Relaxed structures from a DFT study of gaseous IrH(PF3)3; name: hydridotris(trifluorophosphine)iridium

They can include metastable forms and fragments. An ion may have rearranged or come apart. Learned potentials proposed many of the starting structures.

The neutral form of IrH(PF3)3 (9 F, 1 H, 1 Ir and 3 P atoms, singlet), relaxed in ωB97X-D3(BJ):
14
pbc="F F F"
Ir -0.471 -0.074 -0.2
H -1.422 -0.833 -1.317
F 0.806 2.509 1.319
P 0.765 0.949 1.299
F 2.302 0.688 1.331
F 0.472 0.716 2.815
F 1.088 2.313 -1.827
P -0.025 1.224 -1.917
F 0.483 0.488 -3.186
F -1.144 2.087 -2.568
F -0.229 -3.241 0.001
P -0.675 -2.006 0.828
F -2.072 -2.511 1.289
F 0.123 -2.306 2.133

The cation of IrH(PF3)3 (9 F, 1 H, 1 Ir and 3 P atoms, charge +1, doublet), relaxed in ωB97X-D3(BJ):
14
pbc="F F F"
Ir -0.229 -0.195 -0.307
H -1.061 -0.998 -1.45
F 1.151 2.433 1.191
P 0.962 0.913 1.329
F 2.414 0.44 1.516
F 0.416 0.814 2.764
F 0.697 2.627 -1.796
P -0.094 1.325 -1.993
F 0.536 0.779 -3.278
F -1.448 1.856 -2.472
F -0.179 -3.363 0.258
P -0.718 -2.071 0.878
F -2.215 -2.357 1.029
F -0.232 -2.204 2.33

The anion of IrH(PF3)3 (9 F, 1 H, 1 Ir and 3 P atoms, charge -1, doublet), relaxed in ωB97X-D3(BJ):
14
pbc="F F F"
Ir 0.073 -0.005 0.006
H -1.523 0.136 -0.08
F 1.136 -2.95 1.082
P -0.113 -2.068 0.635
F -0.733 -3.179 -0.321
F -1.019 -2.467 1.881
F 1.448 2.55 1.595
P 0.195 1.572 1.484
F -0.896 2.728 1.513
F 0.117 1.292 3.051
F 0.389 1.959 -2.638
P 0.282 0.464 -2.097
F 1.493 -0.076 -2.982
F -0.851 0.043 -3.129
